Relaxed structures from a DFT study of these cases:
- a 2-atom Cu cluster on α-cristobalite SiO2(101) with 4.9 Cl per nm²
- a single Cu adatom on α-cristobalite SiO2(101) with 4.9 Cl per nm²
- a 3-atom Cu cluster on α-cristobalite SiO2(101) with 4.9 Cl per nm²
- a 4-atom Cu cluster on α-cristobalite SiO2(101) with 4.9 Cl per nm²
- a 5-atom Cu cluster on α-cristobalite SiO2(101) with 4.9 Cl per nm²
- a 6-atom Cu cluster on α-cristobalite SiO2(101) with 4.9 Cl per nm²

They can include metastable forms and reference structures, such as a clean host or a free molecule. Learned potentials proposed many of the starting structures, and made any amorphous part.

A slab (Cl8Cu3H8O56Si32, net moment 1 μB), relaxed in r2SCAN+rVV10 with the first 40 atoms held:
107
Lattice="12.8567 0 0 -2.0524 12.6918 0 0 0 27.2" pbc="T T F"
H 7.08 2.814 2
H 3.353 5.987 2
H -0.375 9.16 2
H 8.755 12.333 2
H 1.73 0.184 2.474
H 10.859 3.357 2.474
H 7.132 6.53 2.474
H 3.405 9.703 2.474
O 5.86 1.102 3.332
O 2.133 4.275 3.332
O 11.262 7.448 3.332
O 7.535 10.621 3.332
Si 6.589 2.542 3.355
Si 2.862 5.715 3.355
Si -0.866 8.888 3.355
Si 8.264 12.061 3.355
Si 2.254 0.294 3.843
O 9.267 0.518 3.774
Si 11.383 3.467 3.843
O 5.539 3.691 3.774
Si 7.656 6.64 3.843
O 1.812 6.864 3.774
Si 3.929 9.813 3.843
O 10.941 10.037 3.774
O 0 2.816 3.898
O 9.129 5.989 3.898
O 5.402 9.162 3.898
O 1.675 12.335 3.898
Si 5.232 0.017 4.345
O 2.383 1.84 4.29
Si 1.505 3.19 4.345
O 11.512 5.013 4.29
Si 10.634 6.363 4.345
O 7.785 8.186 4.29
Si 6.907 9.536 4.345
O 4.058 11.359 4.29
O 7.806 2.578 4.414
O 4.078 5.75 4.414
O 0.351 8.923 4.414
O 9.48 12.096 4.414
Si 9.102 1.717 4.844
Si 5.379 4.894 4.841
Si 1.649 8.065 4.842
Si 10.778 11.237 4.843
O 10.407 2.674 4.867
O 6.681 5.849 4.866
O 2.953 9.021 4.867
O -0.775 12.193 4.866
O 5.262 0.649 5.833
O 1.54 3.813 5.841
O 10.668 6.985 5.839
O 6.933 10.169 5.834
O 8.895 1.108 6.322
O 5.194 4.291 6.323
O 1.449 7.457 6.321
O 10.578 10.627 6.321
Si 4.769 0.377 7.344
O 0.261 2.115 7.348
Si 1.003 3.546 7.339
O 9.431 5.297 7.397
Si 10.169 6.736 7.352
O 5.699 8.485 7.393
Si 6.436 9.921 7.351
O 1.968 11.639 7.375
O 11.03 0.585 7.796
Si 9.558 1.25 7.789
O 3.726 1.537 7.775
O 7.305 3.807 7.837
Si 5.833 4.475 7.797
O -0.022 4.714 7.77
O 3.589 6.957 7.793
Si 2.115 7.617 7.785
O 9.127 7.891 7.778
O -0.142 10.123 7.797
Si -1.615 10.787 7.787
O 5.398 11.073 7.789
O 9.719 2.815 8.177
O 6.001 6.028 8.194
O 2.262 9.174 8.188
O -1.462 12.348 8.178
Si 12.515 0.963 8.301
Si 8.809 4.129 8.308
Si 5.068 7.337 8.326
Si 1.343 10.49 8.315
O 6.006 0.441 8.369
O 2.224 3.572 8.401
O 11.412 6.794 8.38
O 7.694 9.979 8.362
O 8.618 0.5 8.85
Si 3.556 2.766 8.801
O 4.815 3.754 8.815
Si -0.157 5.929 8.833
O 1.162 6.851 8.832
Si 8.968 9.11 8.833
O 10.29 10.033 8.842
Si 5.236 12.282 8.861
Cl 12.471 1.59 10.223
Cl 1.282 11.106 10.239
Cl 8.889 4.775 10.265
Cl 4.986 7.928 10.254
Cl 3.32 2.05 10.717
Cl -0.401 5.239 10.709
Cl 8.689 8.417 10.703
Cl 4.959 11.572 10.721
Cu 7.544 3.128 11.122
Cu 5.557 2.1 11.285
Cu 6.802 2.421 13.218

A slab (Cl8Cu3H8O56Si32, net moment 1 μB), relaxed in r2SCAN+rVV10 with the first 40 atoms held:
107
Lattice="12.8567 0 0 -2.0524 12.6918 0 0 0 27.2" pbc="T T F"
H 7.08 2.814 2
H 3.353 5.987 2
H -0.375 9.16 2
H 8.755 12.333 2
H 1.73 0.184 2.474
H 10.859 3.357 2.474
H 7.132 6.53 2.474
H 3.405 9.703 2.474
O 5.86 1.102 3.332
O 2.133 4.275 3.332
O 11.262 7.448 3.332
O 7.535 10.621 3.332
Si 6.589 2.542 3.355
Si 2.862 5.715 3.355
Si -0.866 8.888 3.355
Si 8.264 12.061 3.355
Si 2.254 0.294 3.843
O 9.267 0.518 3.774
Si 11.383 3.467 3.843
O 5.539 3.691 3.774
Si 7.656 6.64 3.843
O 1.812 6.864 3.774
Si 3.929 9.813 3.843
O 10.941 10.037 3.774
O 0 2.816 3.898
O 9.129 5.989 3.898
O 5.402 9.162 3.898
O 1.675 12.335 3.898
Si 5.232 0.017 4.345
O 2.383 1.84 4.29
Si 1.505 3.19 4.345
O 11.512 5.013 4.29
Si 10.634 6.363 4.345
O 7.785 8.186 4.29
Si 6.907 9.536 4.345
O 4.058 11.359 4.29
O 7.806 2.578 4.414
O 4.078 5.75 4.414
O 0.351 8.923 4.414
O 9.48 12.096 4.414
Si 9.104 1.72 4.842
Si 5.375 4.891 4.844
Si 1.649 8.064 4.844
Si 10.778 11.238 4.843
O 10.407 2.676 4.866
O 6.68 5.846 4.866
O 2.952 9.02 4.865
O -0.775 12.194 4.865
O 5.262 0.648 5.833
O 1.548 3.825 5.831
O 10.664 6.984 5.839
O 6.928 10.17 5.835
O 8.905 1.127 6.327
O 5.175 4.282 6.323
O 1.454 7.454 6.324
O 10.588 10.624 6.321
Si 4.792 0.361 7.349
Si 6.451 9.868 7.348
O 0.409 2.086 7.393
Si 1.094 3.545 7.353
O 9.517 5.224 7.386
Si 10.2 6.69 7.355
O 5.752 8.414 7.355
O 2.015 11.612 7.378
O 11.112 0.627 7.708
O 7.342 3.786 7.744
Si 9.615 1.22 7.776
O 3.757 1.501 7.821
Si 5.855 4.423 7.782
O 0.028 4.669 7.806
O 3.609 6.938 7.774
Si 2.134 7.597 7.783
O 9.134 7.806 7.825
O -0.114 10.104 7.777
Si -1.591 10.759 7.782
O 5.379 10.969 7.839
O 6.006 5.972 8.208
O 2.284 9.15 8.199
O -1.439 12.307 8.21
O 6.073 0.411 8.332
Si 12.577 0.951 8.303
O 9.711 2.764 8.259
O 2.357 3.631 8.349
Si 8.818 4.096 8.297
Si 5.092 7.293 8.302
O 7.719 9.927 8.346
Si 1.367 10.469 8.309
O 11.46 6.768 8.36
O 8.75 0.322 8.789
O 4.938 3.646 8.845
Si -0.123 5.902 8.842
O 1.198 6.824 8.84
Si 8.991 9.065 8.835
O 10.322 9.973 8.822
Si 5.286 12.248 8.835
Si 3.607 2.739 8.854
Cl 12.439 1.558 10.224
Cl 8.748 4.883 10.211
Cl 5.02 7.925 10.222
Cl 1.292 11.093 10.231
Cl 3.275 2.09 10.726
Cl -0.414 5.239 10.721
Cl 8.708 8.444 10.731
Cl 4.962 11.475 10.731
Cu 7.61 3.114 10.998
Cu 6.962 0.976 11.28
Cu 6.157 2.595 12.736

A slab (Cl8Cu3H8O56Si32, net moment 1 μB), relaxed in r2SCAN+rVV10 with the first 40 atoms held:
107
Lattice="12.8567 0 0 -2.0524 12.6918 0 0 0 27.2" pbc="T T F"
H 7.08 2.814 2
H 3.353 5.987 2
H -0.375 9.16 2
H 8.755 12.333 2
H 1.73 0.184 2.474
H 10.859 3.357 2.474
H 7.132 6.53 2.474
H 3.405 9.703 2.474
O 5.86 1.102 3.332
O 2.133 4.275 3.332
O 11.262 7.448 3.332
O 7.535 10.621 3.332
Si 6.589 2.542 3.355
Si 2.862 5.715 3.355
Si -0.866 8.888 3.355
Si 8.264 12.061 3.355
Si 2.254 0.294 3.843
O 9.267 0.518 3.774
Si 11.383 3.467 3.843
O 5.539 3.691 3.774
Si 7.656 6.64 3.843
O 1.812 6.864 3.774
Si 3.929 9.813 3.843
O 10.941 10.037 3.774
O 0 2.816 3.898
O 9.129 5.989 3.898
O 5.402 9.162 3.898
O 1.675 12.335 3.898
Si 5.232 0.017 4.345
O 2.383 1.84 4.29
Si 1.505 3.19 4.345
O 11.512 5.013 4.29
Si 10.634 6.363 4.345
O 7.785 8.186 4.29
Si 6.907 9.536 4.345
O 4.058 11.359 4.29
O 7.806 2.578 4.414
O 4.078 5.75 4.414
O 0.351 8.923 4.414
O 9.48 12.096 4.414
Si 9.103 1.718 4.844
Si 5.375 4.891 4.843
Si 1.649 8.065 4.843
Si 10.778 11.238 4.843
O 10.406 2.676 4.867
O 6.681 5.846 4.867
O 2.953 9.019 4.866
O -0.775 12.193 4.866
O 5.263 0.644 5.837
O 1.536 3.819 5.834
O 10.67 7.004 5.83
O 6.944 10.159 5.835
O 8.904 1.124 6.33
O 5.179 4.285 6.324
O 1.449 7.459 6.323
O 10.578 10.632 6.323
Si 1.038 3.563 7.348
Si 10.17 6.749 7.34
Si 6.439 9.916 7.347
Si 4.766 0.394 7.352
O 0.305 2.127 7.388
O 9.433 5.306 7.351
O 5.704 8.48 7.405
O 1.978 11.649 7.396
O 5.4 11.08 7.748
O 11.044 0.62 7.797
Si 9.567 1.266 7.799
O 3.728 1.555 7.775
O 7.306 3.792 7.812
Si 5.826 4.453 7.795
O -0.005 4.722 7.77
O 3.586 6.961 7.797
Si 2.111 7.622 7.789
O 9.123 7.892 7.783
O -0.139 10.133 7.793
Si -1.612 10.796 7.788
O 9.713 2.833 8.199
O 5.992 6.01 8.183
O 2.263 9.179 8.188
O -1.465 12.352 8.186
Si 12.53 0.979 8.327
Si 8.803 4.149 8.264
Si 5.068 7.324 8.327
Si 1.344 10.496 8.323
O 6.014 0.458 8.374
O 2.287 3.634 8.367
O 11.411 6.792 8.37
O 7.692 9.984 8.364
O 8.615 0.502 8.843
Si 3.562 2.763 8.84
O 4.876 3.699 8.846
Si -0.159 5.932 8.833
O 1.154 6.865 8.839
Si 8.969 9.117 8.834
O 10.293 10.033 8.839
Si 5.239 12.276 8.83
Cl 12.453 1.58 10.25
Cl 8.793 4.892 10.198
Cl 4.998 7.895 10.263
Cl 1.266 11.091 10.253
Cl 3.274 2.07 10.706
Cl -0.433 5.239 10.704
Cl 8.689 8.439 10.711
Cl 4.957 11.489 10.664
Cu 8.285 3.036 11.302
Cu 6.683 1.663 12.113
Cu 8.967 1.137 12.34

A slab (Cl8Cu3H8O56Si32, net moment 1 μB), relaxed in r2SCAN+rVV10 with the first 40 atoms held:
107
Lattice="12.8567 0 0 -2.0524 12.6918 0 0 0 27.2" pbc="T T F"
H 7.08 2.814 2
H 3.353 5.987 2
H -0.375 9.16 2
H 8.755 12.333 2
H 1.73 0.184 2.474
H 10.859 3.357 2.474
H 7.132 6.53 2.474
H 3.405 9.703 2.474
O 5.86 1.102 3.332
O 2.133 4.275 3.332
O 11.262 7.448 3.332
O 7.535 10.621 3.332
Si 6.589 2.542 3.355
Si 2.862 5.715 3.355
Si -0.866 8.888 3.355
Si 8.264 12.061 3.355
Si 2.254 0.294 3.843
O 9.267 0.518 3.774
Si 11.383 3.467 3.843
O 5.539 3.691 3.774
Si 7.656 6.64 3.843
O 1.812 6.864 3.774
Si 3.929 9.813 3.843
O 10.941 10.037 3.774
O 0 2.816 3.898
O 9.129 5.989 3.898
O 5.402 9.162 3.898
O 1.675 12.335 3.898
Si 5.232 0.017 4.345
O 2.383 1.84 4.29
Si 1.505 3.19 4.345
O 11.512 5.013 4.29
Si 10.634 6.363 4.345
O 7.785 8.186 4.29
Si 6.907 9.536 4.345
O 4.058 11.359 4.29
O 7.806 2.578 4.414
O 4.078 5.75 4.414
O 0.351 8.923 4.414
O 9.48 12.096 4.414
Si 9.104 1.721 4.842
Si 5.375 4.891 4.844
Si 1.649 8.064 4.844
Si 10.778 11.238 4.843
O 10.408 2.675 4.866
O 6.68 5.846 4.866
O 2.952 9.02 4.866
O -0.775 12.193 4.865
O 5.262 0.645 5.835
O 1.544 3.819 5.834
O 10.664 6.994 5.835
O 6.934 10.166 5.835
O 8.905 1.129 6.328
O 5.178 4.28 6.323
O 1.45 7.455 6.323
O 10.584 10.627 6.322
Si 10.196 6.693 7.349
Si 6.452 9.863 7.344
Si 4.786 0.36 7.35
O 0.398 2.081 7.399
Si 1.085 3.538 7.356
O 9.511 5.226 7.358
O 5.744 8.414 7.355
O 2.012 11.609 7.379
O 11.098 0.625 7.724
Si 9.606 1.23 7.781
O 3.748 1.499 7.819
O 7.339 3.788 7.759
Si 5.852 4.423 7.784
O 0.021 4.664 7.807
O 3.601 6.938 7.774
Si 2.126 7.595 7.785
O 9.126 7.802 7.827
O -0.121 10.108 7.777
Si -1.6 10.76 7.785
O 5.375 10.969 7.816
O 6 5.973 8.207
O 2.274 9.148 8.204
O -1.452 12.307 8.22
O 6.06 0.412 8.344
Si 12.565 0.952 8.318
O 9.704 2.774 8.262
Si 8.819 4.111 8.289
Si 5.084 7.292 8.303
O 7.712 9.924 8.35
Si 1.36 10.469 8.311
O 2.349 3.625 8.354
O 11.453 6.765 8.356
O 8.72 0.342 8.789
O 4.932 3.643 8.842
Si -0.131 5.897 8.843
O 1.19 6.818 8.838
Si 8.985 9.061 8.839
O 10.315 9.967 8.82
Si 5.275 12.238 8.817
Si 3.602 2.736 8.854
Cl 12.423 1.56 10.235
Cl 8.769 4.935 10.185
Cl 5.011 7.924 10.222
Cl 1.284 11.095 10.232
Cl 3.293 2.087 10.731
Cl -0.426 5.236 10.721
Cl 8.7 8.449 10.737
Cl 4.965 11.475 10.711
Cu 8.052 3.028 11.145
Cu 7.429 0.894 11.408
Cu 9.037 1.772 12.838

A slab (Cl8Cu3H8O56Si32, net moment 1 μB), relaxed in r2SCAN+rVV10 with the first 40 atoms held:
107
Lattice="12.8567 0 0 -2.0524 12.6918 0 0 0 27.2" pbc="T T F"
H 7.08 2.814 2
H 3.353 5.987 2
H -0.375 9.16 2
H 8.755 12.333 2
H 1.73 0.184 2.474
H 10.859 3.357 2.474
H 7.132 6.53 2.474
H 3.405 9.703 2.474
O 5.86 1.102 3.332
O 2.133 4.275 3.332
O 11.262 7.448 3.332
O 7.535 10.621 3.332
Si 6.589 2.542 3.355
Si 2.862 5.715 3.355
Si -0.866 8.888 3.355
Si 8.264 12.061 3.355
Si 2.254 0.294 3.843
O 9.267 0.518 3.774
Si 11.383 3.467 3.843
O 5.539 3.691 3.774
Si 7.656 6.64 3.843
O 1.812 6.864 3.774
Si 3.929 9.813 3.843
O 10.941 10.037 3.774
O 0 2.816 3.898
O 9.129 5.989 3.898
O 5.402 9.162 3.898
O 1.675 12.335 3.898
Si 5.232 0.017 4.345
O 2.383 1.84 4.29
Si 1.505 3.19 4.345
O 11.512 5.013 4.29
Si 10.634 6.363 4.345
O 7.785 8.186 4.29
Si 6.907 9.536 4.345
O 4.058 11.359 4.29
O 7.806 2.578 4.414
O 4.078 5.75 4.414
O 0.351 8.923 4.414
O 9.48 12.096 4.414
Si 9.103 1.718 4.844
Si 5.376 4.892 4.843
Si 1.649 8.066 4.842
Si 10.777 11.237 4.843
O 10.407 2.674 4.866
O 6.679 5.848 4.866
O 2.953 9.022 4.866
O -0.774 12.192 4.866
O 5.261 0.638 5.839
O 1.526 3.823 5.835
O 10.663 6.996 5.832
O 6.947 10.171 5.831
O 8.907 1.11 6.324
O 5.185 4.279 6.322
O 1.452 7.473 6.328
O 10.58 10.629 6.323
Si 10.195 6.702 7.347
Si 4.805 0.34 7.357
O 0.36 2.063 7.361
Si 1.055 3.519 7.35
O 9.476 5.257 7.371
O 5.823 8.423 7.396
Si 6.501 9.885 7.355
O 2.078 11.563 7.39
O 3.661 6.974 7.706
O -0.107 10.137 7.741
O 11.068 0.595 7.764
Si 9.59 1.248 7.783
O 3.733 1.448 7.831
O 7.343 3.758 7.772
Si 5.864 4.408 7.783
O -0.019 4.616 7.843
Si 2.162 7.563 7.777
O 9.156 7.835 7.827
Si -1.597 10.766 7.782
O 5.43 11.001 7.815
O 9.735 2.798 8.208
O 6.012 5.955 8.218
O -1.451 12.313 8.215
Si 12.548 0.944 8.305
O 2.328 3.58 8.342
Si 8.823 4.121 8.307
O 11.478 6.753 8.328
Si 5.125 7.295 8.306
O 2.254 9.104 8.267
O 7.77 9.975 8.345
Si 1.368 10.439 8.297
O 6.069 0.424 8.355
O 8.662 0.463 8.838
Si 3.593 2.711 8.837
O 4.926 3.612 8.821
Si -0.113 5.899 8.835
O 1.3 6.66 8.787
O 10.349 9.976 8.841
Si 5.284 12.242 8.844
Si 9.013 9.077 8.856
Cl 12.465 1.579 10.223
Cl 8.747 4.759 10.225
Cl 4.981 7.907 10.225
Cl 1.286 11.221 10.213
Cl 3.299 2.096 10.734
Cl -0.445 5.126 10.728
Cl 8.688 8.438 10.732
Cl 4.984 11.592 10.726
Cu 0.139 9.453 11.009
Cu -0.515 7.317 11.265
Cu -1.249 8.906 12.789

A slab (Cl8Cu3H8O56Si32, net moment 1 μB), relaxed in r2SCAN+rVV10 with the first 40 atoms held:
107
Lattice="12.8567 0 0 -2.0524 12.6918 0 0 0 27.2" pbc="T T F"
H 7.08 2.814 2
H 3.353 5.987 2
H -0.375 9.16 2
H 8.755 12.333 2
H 1.73 0.184 2.474
H 10.859 3.357 2.474
H 7.132 6.53 2.474
H 3.405 9.703 2.474
O 5.86 1.102 3.332
O 2.133 4.275 3.332
O 11.262 7.448 3.332
O 7.535 10.621 3.332
Si 6.589 2.542 3.355
Si 2.862 5.715 3.355
Si -0.866 8.888 3.355
Si 8.264 12.061 3.355
Si 2.254 0.294 3.843
O 9.267 0.518 3.774
Si 11.383 3.467 3.843
O 5.539 3.691 3.774
Si 7.656 6.64 3.843
O 1.812 6.864 3.774
Si 3.929 9.813 3.843
O 10.941 10.037 3.774
O 0 2.816 3.898
O 9.129 5.989 3.898
O 5.402 9.162 3.898
O 1.675 12.335 3.898
Si 5.232 0.017 4.345
O 2.383 1.84 4.29
Si 1.505 3.19 4.345
O 11.512 5.013 4.29
Si 10.634 6.363 4.345
O 7.785 8.186 4.29
Si 6.907 9.536 4.345
O 4.058 11.359 4.29
O 7.806 2.578 4.414
O 4.078 5.75 4.414
O 0.351 8.923 4.414
O 9.48 12.096 4.414
Si 9.104 1.718 4.843
Si 5.376 4.893 4.842
Si 1.648 8.064 4.843
Si 10.778 11.237 4.844
O 10.407 2.675 4.866
O 6.68 5.849 4.866
O 2.953 9.019 4.866
O -0.775 12.193 4.866
O 5.254 0.651 5.835
O 1.533 3.825 5.831
O 10.678 6.997 5.832
O 6.936 10.157 5.839
O 8.912 1.106 6.321
O 5.18 4.298 6.328
O 1.447 7.456 6.322
O 10.584 10.628 6.324
Si 4.784 0.346 7.349
Si 1.066 3.53 7.346
O 0.345 2.087 7.37
O 9.545 5.253 7.392
Si 10.228 6.713 7.355
O 5.802 8.393 7.394
Si 6.48 9.861 7.357
O 2.034 11.583 7.357
O 7.387 3.798 7.711
O 3.62 6.962 7.735
O 11.07 0.585 7.772
Si 9.592 1.237 7.782
O 3.709 1.443 7.845
Si 5.889 4.39 7.777
O 0.028 4.664 7.828
Si 2.131 7.594 7.779
O 9.161 7.833 7.813
O -0.114 10.113 7.768
Si -1.59 10.768 7.783
O 5.411 10.973 7.83
O 9.743 2.784 8.214
O 2.279 9.141 8.212
O -1.444 12.32 8.205
O 6.053 0.407 8.345
Si 12.551 0.949 8.306
O 2.35 3.58 8.326
Si 8.853 4.122 8.304
O 5.982 5.933 8.264
O 11.493 6.798 8.35
Si 5.093 7.266 8.297
Si 1.368 10.464 8.303
O 7.745 9.945 8.355
O 8.653 0.446 8.823
Si 3.614 2.727 8.834
O 5.026 3.49 8.79
O 1.22 6.809 8.84
Si 9.012 9.072 8.843
O 10.337 9.987 8.84
Si 5.269 12.233 8.838
Si -0.114 5.906 8.857
Cl 12.474 1.585 10.224
Cl 8.717 4.734 10.224
Cl 5.008 8.045 10.213
Cl 1.29 11.1 10.221
Cl 3.282 1.961 10.729
Cl -0.431 5.267 10.735
Cl 8.711 8.419 10.724
Cl 4.981 11.616 10.735
Cu 3.867 6.28 11.004
Cu 3.214 4.145 11.272
Cu 2.581 5.716 12.855

A slab (Cl8Cu3H8O56Si32, net moment 1 μB), relaxed in r2SCAN+rVV10 with the first 40 atoms held:
107
Lattice="12.8567 0 0 -2.0524 12.6918 0 0 0 27.2" pbc="T T F"
H 7.08 2.814 2
H 3.353 5.987 2
H -0.375 9.16 2
H 8.755 12.333 2
H 1.73 0.184 2.474
H 10.859 3.357 2.474
H 7.132 6.53 2.474
H 3.405 9.703 2.474
O 5.86 1.102 3.332
O 2.133 4.275 3.332
O 11.262 7.448 3.332
O 7.535 10.621 3.332
Si 6.589 2.542 3.355
Si 2.862 5.715 3.355
Si -0.866 8.888 3.355
Si 8.264 12.061 3.355
Si 2.254 0.294 3.843
O 9.267 0.518 3.774
Si 11.383 3.467 3.843
O 5.539 3.691 3.774
Si 7.656 6.64 3.843
O 1.812 6.864 3.774
Si 3.929 9.813 3.843
O 10.941 10.037 3.774
O 0 2.816 3.898
O 9.129 5.989 3.898
O 5.402 9.162 3.898
O 1.675 12.335 3.898
Si 5.232 0.017 4.345
O 2.383 1.84 4.29
Si 1.505 3.19 4.345
O 11.512 5.013 4.29
Si 10.634 6.363 4.345
O 7.785 8.186 4.29
Si 6.907 9.536 4.345
O 4.058 11.359 4.29
O 7.806 2.578 4.414
O 4.078 5.75 4.414
O 0.351 8.923 4.414
O 9.48 12.096 4.414
Si 9.103 1.718 4.844
Si 5.376 4.892 4.843
Si 1.649 8.063 4.846
Si 10.777 11.236 4.844
O 10.408 2.673 4.867
O 6.68 5.847 4.867
O 2.952 9.022 4.867
O -0.775 12.193 4.867
O 5.265 0.647 5.836
O 1.536 3.818 5.837
O 10.667 6.991 5.835
O 6.941 10.173 5.832
O 8.904 1.11 6.324
O 5.177 4.295 6.328
O 1.457 7.457 6.328
O 10.577 10.628 6.323
Si 4.769 0.362 7.343
Si 1.025 3.557 7.344
Si 6.443 9.899 7.343
O 0.3 2.116 7.377
O 9.455 5.291 7.399
Si 10.177 6.734 7.351
O 5.722 8.453 7.353
O 1.989 11.616 7.371
O 11.039 0.598 7.805
Si 9.568 1.268 7.791
O 3.705 1.501 7.784
O 7.328 3.789 7.783
Si 5.857 4.45 7.787
O -0.009 4.708 7.788
O 3.596 6.954 7.807
Si 2.119 7.606 7.797
O 9.129 7.885 7.78
O -0.142 10.119 7.796
Si -1.615 10.785 7.788
O 5.394 11.044 7.789
O 9.725 2.822 8.196
O 5.99 5.999 8.216
O 2.264 9.164 8.205
O -1.457 12.344 8.185
Si 12.527 0.964 8.313
Si 8.81 4.143 8.327
Si 5.083 7.328 8.317
Si 1.344 10.478 8.314
O 6.008 0.439 8.372
O 2.281 3.606 8.368
O 11.429 6.81 8.367
O 7.688 9.964 8.37
O 8.612 0.506 8.839
Si 3.576 2.756 8.785
O 4.906 3.648 8.819
Si -0.159 5.931 8.843
O 1.167 6.844 8.845
Si 8.972 9.102 8.835
O 10.289 10.034 8.844
Si 5.244 12.269 8.837
Cl 12.487 1.58 10.239
Cl 5.049 8.027 10.212
Cl 1.278 11.115 10.235
Cl 8.718 4.739 10.253
Cl 3.319 2.029 10.703
Cl -0.458 5.243 10.709
Cl 8.701 8.411 10.707
Cl 4.968 11.604 10.718
Cu 3.782 4.005 11.639
Cu 3.197 6.129 12.148
Cu 5.393 5.368 12.482

A slab (Cl8Cu3H8O56Si32, net moment 1 μB), relaxed in r2SCAN+rVV10 with the first 40 atoms held:
107
Lattice="12.8567 0 0 -2.0524 12.6918 0 0 0 27.2" pbc="T T F"
H 7.08 2.814 2
H 3.353 5.987 2
H -0.375 9.16 2
H 8.755 12.333 2
H 1.73 0.184 2.474
H 10.859 3.357 2.474
H 7.132 6.53 2.474
H 3.405 9.703 2.474
O 5.86 1.102 3.332
O 2.133 4.275 3.332
O 11.262 7.448 3.332
O 7.535 10.621 3.332
Si 6.589 2.542 3.355
Si 2.862 5.715 3.355
Si -0.866 8.888 3.355
Si 8.264 12.061 3.355
Si 2.254 0.294 3.843
O 9.267 0.518 3.774
Si 11.383 3.467 3.843
O 5.539 3.691 3.774
Si 7.656 6.64 3.843
O 1.812 6.864 3.774
Si 3.929 9.813 3.843
O 10.941 10.037 3.774
O 0 2.816 3.898
O 9.129 5.989 3.898
O 5.402 9.162 3.898
O 1.675 12.335 3.898
Si 5.232 0.017 4.345
O 2.383 1.84 4.29
Si 1.505 3.19 4.345
O 11.512 5.013 4.29
Si 10.634 6.363 4.345
O 7.785 8.186 4.29
Si 6.907 9.536 4.345
O 4.058 11.359 4.29
O 7.806 2.578 4.414
O 4.078 5.75 4.414
O 0.351 8.923 4.414
O 9.48 12.096 4.414
Si 9.103 1.718 4.844
Si 5.375 4.89 4.843
Si 1.649 8.064 4.846
Si 10.779 11.238 4.843
O 10.407 2.674 4.867
O 6.679 5.848 4.867
O 2.954 9.019 4.867
O -0.775 12.194 4.867
O 5.269 0.658 5.831
O 1.532 3.816 5.836
O 10.669 6.991 5.837
O 6.936 10.165 5.837
O 8.903 1.111 6.323
O 5.173 4.282 6.322
O 1.448 7.463 6.328
O 10.592 10.632 6.327
Si 4.762 0.392 7.34
Si 10.171 6.718 7.345
Si 6.412 9.903 7.339
O 1.983 11.64 7.347
O 0.293 2.137 7.406
Si 1.032 3.572 7.351
O 9.434 5.284 7.378
O 5.687 8.463 7.371
O 11.041 0.605 7.8
Si 9.568 1.267 7.789
O 3.716 1.541 7.777
O 7.31 3.777 7.798
Si 5.837 4.44 7.788
O -0.003 4.737 7.771
O 3.574 6.947 7.814
Si 2.104 7.623 7.799
O 9.111 7.87 7.771
O -0.133 10.139 7.83
Si -1.6 10.806 7.792
O 5.379 11.057 7.777
O 9.716 2.823 8.197
O 5.99 6 8.184
O 2.273 9.181 8.191
O -1.46 12.36 8.193
Si 12.521 0.98 8.335
Si 8.796 4.138 8.316
Si 5.064 7.311 8.313
Si 1.366 10.507 8.316
O 6.005 0.452 8.371
O 2.286 3.635 8.367
O 11.4 6.797 8.385
O 7.659 9.955 8.374
O 8.612 0.505 8.837
Si 3.562 2.762 8.832
O 4.886 3.684 8.842
Si -0.164 5.939 8.848
Si 8.965 9.115 8.778
O 10.274 10.038 8.823
Si 5.234 12.28 8.832
O 1.149 6.873 8.851
Cl 8.732 4.763 10.239
Cl 5.037 7.932 10.239
Cl 1.374 11.187 10.216
Cl 12.443 1.565 10.264
Cl 3.279 2.08 10.705
Cl -0.435 5.202 10.699
Cl 8.692 8.418 10.705
Cl 4.979 11.591 10.708
Cu 10.651 9.116 11.549
Cu -0.023 8.886 12.078
Cu -1.162 10.896 12.511
